Relaxed crystal structures

Tm6SeO12 (R-3), relaxed in HSE06:
{"group": "R-3", "cell": {"a": 9.491, "c": 9.112}, "sites": [["Tm", "18f", 0.0439, 0.2552, 0.6442], ["Se", "3a", 0, 0, 0], ["O", "18f", 0.0332, 0.2257, 0.4026], ["O", "18f", 0.042, 0.178, 0.8918]]}

Cs2SeO4 (Pnma), relaxed in HSE06:
{"group": "Pnma", "cell": {"a": 8.476, "b": 6.517, "c": 11.443}, "sites": [["Cs", "4c", 0.6762, 0.25, 0.4137], ["Cs", "4c", 0.9948, 0.25, 0.7047], ["Se", "4c", 0.2303, 0.25, 0.4185], ["O", "4c", 0.0373, 0.25, 0.4196], ["O", "4c", 0.2997, 0.25, 0.5529], ["O", "8d", 0.2952, 0.044, 0.351]]}

Cs2Cd(SeO3)2 (R-3m), relaxed in HSE06:
{"group": "R-3m", "cell": {"a": 5.856, "c": 21.231}, "sites": [["Cd", "3a", 0, 0, 0], ["Cs", "6c", 0, 0, 0.2007], ["Se", "6c", 0, 0, 0.3691], ["O", "18h", 0.1818, 0.8182, 0.0693]]}

CsLu(SeO3)Br2 (P21/c), relaxed in HSE06:
{"group": "P2_1/c", "cell": {"a": 6.618, "b": 6.894, "c": 19.193, "beta": 101.29}, "sites": [["Cs", "4e", 0.7492, 0.7142, 0.4475], ["Lu", "4e", 0.8607, 0.1896, 0.2433], ["Se", "4e", 0.3564, 0.1923, 0.2888], ["Br", "4e", 0.8724, 0.198, 0.3885], ["Br", "4e", 0.7755, 0.1766, 0.0961], ["O", "4e", 0.1771, 0.3652, 0.2563], ["O", "4e", 0.1796, 1.0137, 0.261], ["O", "4e", 0.5118, 0.1876, 0.2303]]}

CsLu(SeO3)I2 (P21/m), relaxed in HSE06:
{"group": "P2_1/m", "cell": {"a": 6.539, "b": 6.876, "c": 10.372, "beta": 90.46}, "sites": [["Cs", "2e", 0.2274, 0.25, 0.4895], ["Lu", "2e", 0.6397, 0.25, 0.0093], ["Se", "2e", 0.1725, 0.25, 0.9125], ["I", "2e", 0.7004, 0.25, 0.7155], ["I", "2e", 0.7142, 0.25, 0.3032], ["O", "2e", 0.9759, 0.25, 0.012], ["O", "4f", 0.3314, 0.0739, 0.9733]]}

CsLa(SeO3)I2 (P21/m), relaxed in HSE06:
{"group": "P2_1/m", "cell": {"a": 6.795, "b": 7.247, "c": 10.721, "beta": 90.97}, "sites": [["Cs", "2e", 0.242, 0.25, 0.0127], ["La", "2e", 0.6571, 0.25, 0.4913], ["Se", "2e", 0.1961, 0.25, 0.6052], ["I", "2e", 0.7119, 0.25, 0.7969], ["I", "2e", 0.74, 0.25, 0.1898], ["O", "2e", 0.9982, 0.25, 0.5122], ["O", "4f", 0.337, 0.0785, 0.5438]]}

Cs2La2(SeO3)(TeO3)I4 (Pm), relaxed in HSE06:
{"group": "Pm", "cell": {"a": 6.799, "b": 7.201, "c": 10.895, "beta": 92.82}, "sites": [["Cs", "1a", 0.242, 0, 0.013], ["Cs", "1b", 0.749, 0.5, 0.968], ["La", "1a", 0.6406, 0, 0.4959], ["La", "1b", 0.3263, 0.5, 0.5057], ["Se", "1a", 0.1878, 0, 0.6132], ["Te", "1b", 0.775, 0.5, 0.3622], ["I", "1a", 0.7029, 0, 0.8004], ["I", "1a", 0.7518, 0, 0.1961], ["I", "1b", 0.2871, 0.5, 0.1938], ["I", "1b", 0.2409, 0.5, 0.8036], ["O", "1a", -0.0178, 0, 0.5241], ["O", "1b", -0.0025, 0.5, 0.4644], ["O", "2c", 0.3238, 0.1722, 0.5511], ["O", "2c", 0.6311, 0.319, 0.4426]]}

Cs2Nd2(SeO3)(TeO3)I4 (Pm), relaxed in HSE06:
{"group": "Pm", "cell": {"a": 6.756, "b": 7.153, "c": 10.727, "beta": 91.58}, "sites": [["Cs", "1a", 0.239, 0, 0.013], ["Cs", "1b", 0.7552, 0.5, 0.9706], ["Nd", "1a", 0.6327, 0, 0.4953], ["Nd", "1b", 0.3367, 0.5, 0.5074], ["Se", "1a", 0.1758, 0, 0.605], ["Te", "1b", 0.7904, 0.5, 0.3699], ["I", "1a", 0.6989, 0, 0.7953], ["I", "1a", 0.7399, 0, 0.1949], ["I", "1b", 0.2917, 0.5, 0.1986], ["I", "1b", 0.2562, 0.5, 0.804], ["O", "1a", 0.9755, 0, 0.5121], ["O", "1b", 0.006, 0.5, 0.4765], ["O", "2c", 0.3196, 0.1722, 0.5445], ["O", "2c", 0.637, 0.3193, 0.4486]]}

Cs2Si2O3Se2 (P-43m), relaxed in HSE06:
{"group": "P-43m", "cell": {"a": 8.279}, "sites": [["Cs", "4e", 0.7204, 0.7204, 0.7204], ["Si", "4e", 0.1234, 0.1234, 0.1234], ["Se", "4e", 0.2744, 0.2744, 0.2744], ["O", "6f", 0.2236, 0, 0]]}

Cs2Ge2O3Se2 (P-43m), relaxed in HSE06:
{"group": "P-43m", "cell": {"a": 8.422}, "sites": [["Cs", "4e", 0.7241, 0.7241, 0.7241], ["Ge", "4e", 0.1307, 0.1307, 0.1307], ["Se", "4e", 0.2842, 0.2842, 0.2842], ["O", "6f", 0.2368, 0, 0]]}

Cs4Ge4O6SeS3 (R3m), relaxed in HSE06:
{"group": "R3m", "cell": {"a": 11.614, "c": 14.5}, "sites": [["Cs", "3a", 0, 0, 0.719], ["Cs", "9b", 0.1852, 0.8148, 0.1018], ["Ge", "3a", 0, 0, 0.1289], ["Ge", "9b", 0.9107, 0.0893, 0.9537], ["Se", "3a", 0, 0, 0.2833], ["S", "9b", 0.8117, 0.1883, 0.9064], ["O", "9b", 0.919, 0.081, 0.0771], ["O", "9b", 0.0809, 0.9191, 0.9183]]}

Cs2Nd2(SeO3)(TeO3)I4 (P21/m), relaxed in HSE06:
{"group": "P2_1/m", "cell": {"a": 13.513, "b": 7.151, "c": 10.727, "beta": 91.62}, "sites": [["Cs", "2e", 0.8715, 0.25, 0.0117], ["Cs", "2e", 0.3709, 0.25, 0.0307], ["Nd", "2e", 0.0744, 0.25, 0.4917], ["Nd", "2e", 0.5738, 0.25, 0.4958], ["Se", "2e", 0.8471, 0.25, 0.6037], ["Te", "2e", 0.3457, 0.25, 0.6309], ["I", "2e", 0.1017, 0.25, 0.7976], ["I", "2e", 0.1178, 0.25, 0.1956], ["I", "2e", 0.602, 0.25, 0.7985], ["I", "2e", 0.6247, 0.25, 0.1946], ["O", "2e", 0.7452, 0.25, 0.5139], ["O", "2e", 0.24, 0.25, 0.5208], ["O", "4f", 0.9179, 0.0775, 0.5414], ["O", "4f", 0.4236, 0.0693, 0.5544]]}

Cs2Nd2(SeO3)(TeO3)I4 (Pm), relaxed in HSE06:
{"group": "Pm", "cell": {"a": 7.64, "b": 5.311, "c": 11.453, "beta": 90.37}, "sites": [["Cs", "1b", 0.25, 0.5, 0], ["Cs", "1b", 0.753, 0.5, 0.8039], ["Nd", "1a", -0.0757, 0, 0.4637], ["Nd", "1a", 0.4283, 0, 0.3471], ["Se", "1b", 0.1807, 0.5, 0.5335], ["Te", "1b", 0.6927, 0.5, 0.2559], ["I", "1a", 0.0849, 0, 0.7519], ["I", "1a", 0.0693, 0, 0.1867], ["I", "1a", 0.5674, 0, 0.6206], ["I", "1a", 0.5884, 0, 0.0545], ["O", "1b", -0.0401, 0.5, 0.5365], ["O", "1b", 0.4502, 0.5, 0.2581], ["O", "2c", 0.2039, 0.248, 0.443], ["O", "2c", 0.7053, 0.2378, 0.364]]}

Cs2Nd2(SeO3)(TeO3)I4 (P1), relaxed in HSE06:
{"group": "P1", "cell": {"a": 7.588, "b": 5.418, "c": 11.467, "alpha": 87.74, "beta": 90.39, "gamma": 90.2}, "sites": [["Cs", "1a", 0.25, 0.5, 0], ["Cs", "1a", 0.7538, 0.5049, 0.7999], ["Nd", "1a", 0.9252, 0.9828, 0.4594], ["Nd", "1a", 0.429, 0.0469, 0.3502], ["Se", "1a", 0.1781, 0.5152, 0.5334], ["Te", "1a", 0.693, 0.5098, 0.2534], ["I", "1a", 0.0842, 0.016, 0.7506], ["I", "1a", 0.0714, -0.0076, 0.187], ["I", "1a", 0.569, 0.0169, 0.6186], ["I", "1a", 0.5901, -0.0139, 0.046], ["O", "1a", 0.9581, 0.555, 0.5396], ["O", "1a", 0.4531, 0.4429, 0.2486], ["O", "1a", 0.1843, 0.2681, 0.4454], ["O", "1a", 0.2167, 0.7619, 0.44], ["O", "1a", 0.7228, 0.2518, 0.3653], ["O", "1a", 0.6814, 0.7682, 0.3565]]}
